Relaxed surfaces of Cs2Ga2B2O7 (P-31c)

Miller indices refer to the conventional cell with roughly a = 5.1 Å, c = 19.0 Å. A slab's termination, or an adsorbate's site, needn't be the most stable one. Unless it was free, the lattice is the bulk crystal's, which may come from another functional.

A (11-25) slab (20 B, 20 Cs, 20 Ga and 70 O atoms), relaxed in r2SCAN with the first 63 atoms held:
130
Lattice="8.9051 0 0 -4.4526 22.6913 0 0 0 30.11" pbc="T T F"
Ga 7.421 3.893 12.437
O 1.914 15.959 12.427
O -1.724 10.255 12.658
B 1.484 21.666 12.699
O 4.263 16.195 12.77
Cs 0 7.705 12.936
O 0.19 21.907 13.103
O 1.724 5.155 13.215
B 2.968 16.436 13.174
Ga 1.484 11.517 13.436
O 2.538 22.143 13.446
Cs 4.453 2.396 13.466
O 7.421 2.396 13.466
O 6.991 5.342 13.486
Ga -2.968 15.967 13.496
O -2.728 22.329 13.717
O 4.643 5.577 13.829
B -1.484 11.048 13.758
Cs 4.453 19.779 13.996
B 5.937 5.819 14.233
O -0.19 11.29 14.162
O 2.728 17.229 14.274
Ga 7.421 0.9 14.495
O 6.367 11.525 14.505
Cs 0 14.47 14.525
O 5.937 14.47 14.525
O -2.538 17.415 14.545
Ga 2.968 5.35 14.556
B 1.484 0.431 14.817
O 2.728 11.712 14.776
O -0.19 17.651 14.888
Cs 4.453 9.161 15.055
O 0.19 0.672 15.222
O 6.177 6.611 15.334
B -1.484 17.892 15.293
O 2.538 0.908 15.564
Cs 0 3.853 15.585
O 2.968 3.853 15.585
O 2.538 6.798 15.605
Ga 5.937 12.973 15.554
Ga 1.484 17.423 15.615
O 6.177 1.094 15.836
O 0.19 7.033 15.948
B 2.968 12.504 15.877
Cs 0 21.235 16.114
O 4.263 12.746 16.281
B 1.484 7.275 16.352
O -1.724 18.685 16.393
Ga 2.968 2.356 16.613
O 1.914 12.981 16.624
O 1.484 15.926 16.644
Cs 4.453 15.926 16.644
Ga 7.421 6.806 16.674
O 1.914 18.872 16.664
B 5.937 1.887 16.936
O -1.724 13.168 16.895
O 4.263 19.107 17.007
Cs 0 10.618 17.173
O 4.643 2.128 17.34
B 2.968 19.348 17.411
O 1.724 8.068 17.452
O 6.991 2.364 17.683
Ga 1.484 14.43 17.673
O 4.54 14.007 8.603
B 3.496 13.644 9.472
O 4.613 2.735 9.593
O 6.959 2.222 9.662
Ga 5.591 12.838 9.655
Cs 0.905 11.056 9.799
O 2.49 14.494 9.821
Cs 4.636 16.632 9.812
O 6.45 11.258 9.948
O 3.754 12.435 10.093
B 5.961 2.881 10.163
Ga 3.202 2.409 10.556
O 2.737 8.762 10.628
O -0.273 14.717 10.673
Cs 8.337 0.259 10.767
Cs 4.24 6.188 10.785
O -2.599 14.126 10.766
O 2.694 0.763 11.112
B -1.521 14.874 11.19
O 5.993 3.765 11.262
Ga 1.413 14.497 11.338
Ga 5.875 10.433 11.42
O 2.507 3.761 11.476
B 3.011 9.533 11.648
O 0.17 4.144 11.709
O 1.725 20.83 11.69
Cs 0.242 18.384 11.946
O 4.36 9.848 12.071
O -1.766 15.889 12.111
B 1.423 4.33 12.157
O 1.401 12.978 12.329
O 2.019 10.059 12.49
Ga -1.369 22.514 12.558
Cs 4.27 13.046 12.766
O 6.967 8.355 17.511
Cs 4.634 5.134 17.555
Ga -3.077 18.556 17.586
O 7.507 5.333 17.724
O 1.621 2.484 17.84
B -1.412 14.001 17.949
O 4.644 8.313 17.991
B 5.94 8.888 18.295
O -0.155 14.131 18.402
O 2.736 20.173 18.42
Cs 8.58 0.138 18.555
Ga 3.093 7.783 18.6
O -2.477 14.635 18.588
Ga 7.396 3.845 18.829
O 2.924 14.549 18.819
B 1.408 3.295 18.945
O -2.635 17.625 19.016
O 6.122 9.867 19.14
O 0.163 3.452 19.453
O 2.528 3.861 19.528
Ga 5.764 15.979 19.55
Cs 4.69 12.246 19.572
Cs 0.67 18.511 19.695
B 2.983 15.527 19.832
O 5.919 3.998 19.878
O 2.615 6.773 19.95
O 2.019 16.304 20.212
Cs -0.543 7.549 20.383
O 4.319 15.614 20.446
Ga 3.238 5.147 20.508
B 5.957 4.913 20.952
O 7.025 5.531 21.369
O 4.653 5.188 21.52

A (11-24) slab (20 B, 20 Cs, 20 Ga and 70 O atoms), relaxed in r2SCAN with the first 42 atoms held:
130
Lattice="8.9051 0 0 0 21.3406 0 0 0 27.5967" pbc="T T F"
O 2.538 7.025 11.858
O 6.367 17.695 11.858
O 0.19 7.225 12.223
O 8.715 17.896 12.223
Ga 2.968 2.505 12.421
Ga 5.937 13.175 12.421
B 1.484 7.425 12.649
B 7.421 18.096 12.649
B 5.937 2.006 12.695
B 2.968 12.677 12.695
Ga 7.421 6.927 12.923
Ga 1.484 17.597 12.923
O 4.643 2.206 13.121
O 4.263 12.876 13.121
O 6.991 2.407 13.486
O 1.914 13.077 13.486
Cs 0 0 13.798
O 1.724 2.565 13.774
Cs 4.453 5.335 13.798
O 7.421 5.335 13.798
O 1.724 8.105 13.822
Cs 0 10.67 13.798
O 7.181 13.235 13.774
O 1.484 16.005 13.798
Cs 4.453 16.005 13.798
O 7.181 18.775 13.822
O 6.991 8.264 14.111
O 1.914 18.934 14.111
O 4.643 8.464 14.475
O 4.263 19.134 14.475
Ga 7.421 3.744 14.674
Ga 1.484 14.414 14.674
B 1.484 3.245 14.948
B 5.937 8.664 14.902
B 7.421 13.915 14.948
B 2.968 19.334 14.902
Ga 2.968 8.165 15.176
Ga 5.937 18.836 15.176
O 0.19 3.445 15.374
O 8.715 14.115 15.374
O 2.538 3.645 15.739
O 6.367 14.316 15.739
O 5.195 1.271 7.191
O 3.71 11.942 7.191
B 6.066 0.909 7.983
B 2.84 11.579 7.983
Cs 2.825 2.544 8.419
Cs 6.08 13.214 8.419
O 6.938 0.503 8.839
O 1.967 11.173 8.839
O 8.071 3.189 9.324
Cs 0.093 8.584 9.294
O 0.834 13.859 9.324
Cs 8.812 19.254 9.294
Ga 8.434 4.933 9.37
Ga 0.471 15.604 9.37
O 1.24 5.514 9.486
O 6.953 5.944 9.505
O 7.169 10.664 9.46
O 7.665 16.184 9.486
O 1.952 16.614 9.505
O 1.736 21.335 9.46
O 4.56 6.001 9.956
O 4.345 16.671 9.956
Ga 7.586 1.651 10.206
Ga 1.32 12.321 10.206
B 5.86 6.204 10.37
B 3.045 16.874 10.37
B 1.452 0.657 10.568
Ga 2.829 5.657 10.616
B 7.453 11.327 10.568
Ga 6.076 16.327 10.616
O 0.137 0.947 11.005
O 8.769 11.617 11.005
Cs 4.547 9.467 11.316
Cs 4.358 20.138 11.316
O 2.476 1.079 11.427
O 6.199 1.531 11.419
O 2.946 4.045 11.445
O 6.429 11.749 11.427
O 2.706 12.201 11.419
O 5.959 14.715 11.445
O 6.138 6.776 11.599
O 2.767 17.446 11.599
Cs 0.152 3.96 12.033
Cs 8.754 14.63 12.033
Cs 0.152 6.711 15.564
Cs 8.754 17.381 15.564
O 6.138 3.894 15.998
O 2.767 14.564 15.998
O 2.946 6.625 16.152
O 6.199 9.139 16.177
O 2.476 9.591 16.17
O 5.959 17.296 16.152
O 2.706 19.81 16.177
O 6.429 20.261 16.17
Cs 4.547 1.203 16.281
Cs 4.358 11.873 16.281
O 0.137 9.723 16.592
O 8.769 20.394 16.592
Ga 2.829 5.013 16.981
B 1.452 10.013 17.029
Ga 6.076 15.684 16.981
B 7.453 20.684 17.029
B 5.86 4.466 17.227
B 3.045 15.136 17.227
Ga 7.586 9.02 17.391
Ga 1.32 19.69 17.391
O 4.56 4.67 17.641
O 4.345 15.34 17.641
O 7.169 0.006 18.137
O 6.953 4.726 18.092
O 1.24 5.156 18.111
O 1.736 10.676 18.137
O 1.952 15.396 18.092
O 7.665 15.827 18.111
Ga 8.434 5.737 18.227
Ga 0.471 16.407 18.227
Cs 0.093 2.086 18.302
O 8.071 7.482 18.273
Cs 8.812 12.757 18.302
O 0.834 18.152 18.273
O 6.938 10.167 18.757
O 1.967 20.838 18.757
Cs 2.825 8.127 19.178
Cs 6.08 18.797 19.178
B 6.066 9.762 19.613
B 2.84 20.432 19.613
O 5.195 9.399 20.406
O 3.71 20.069 20.406
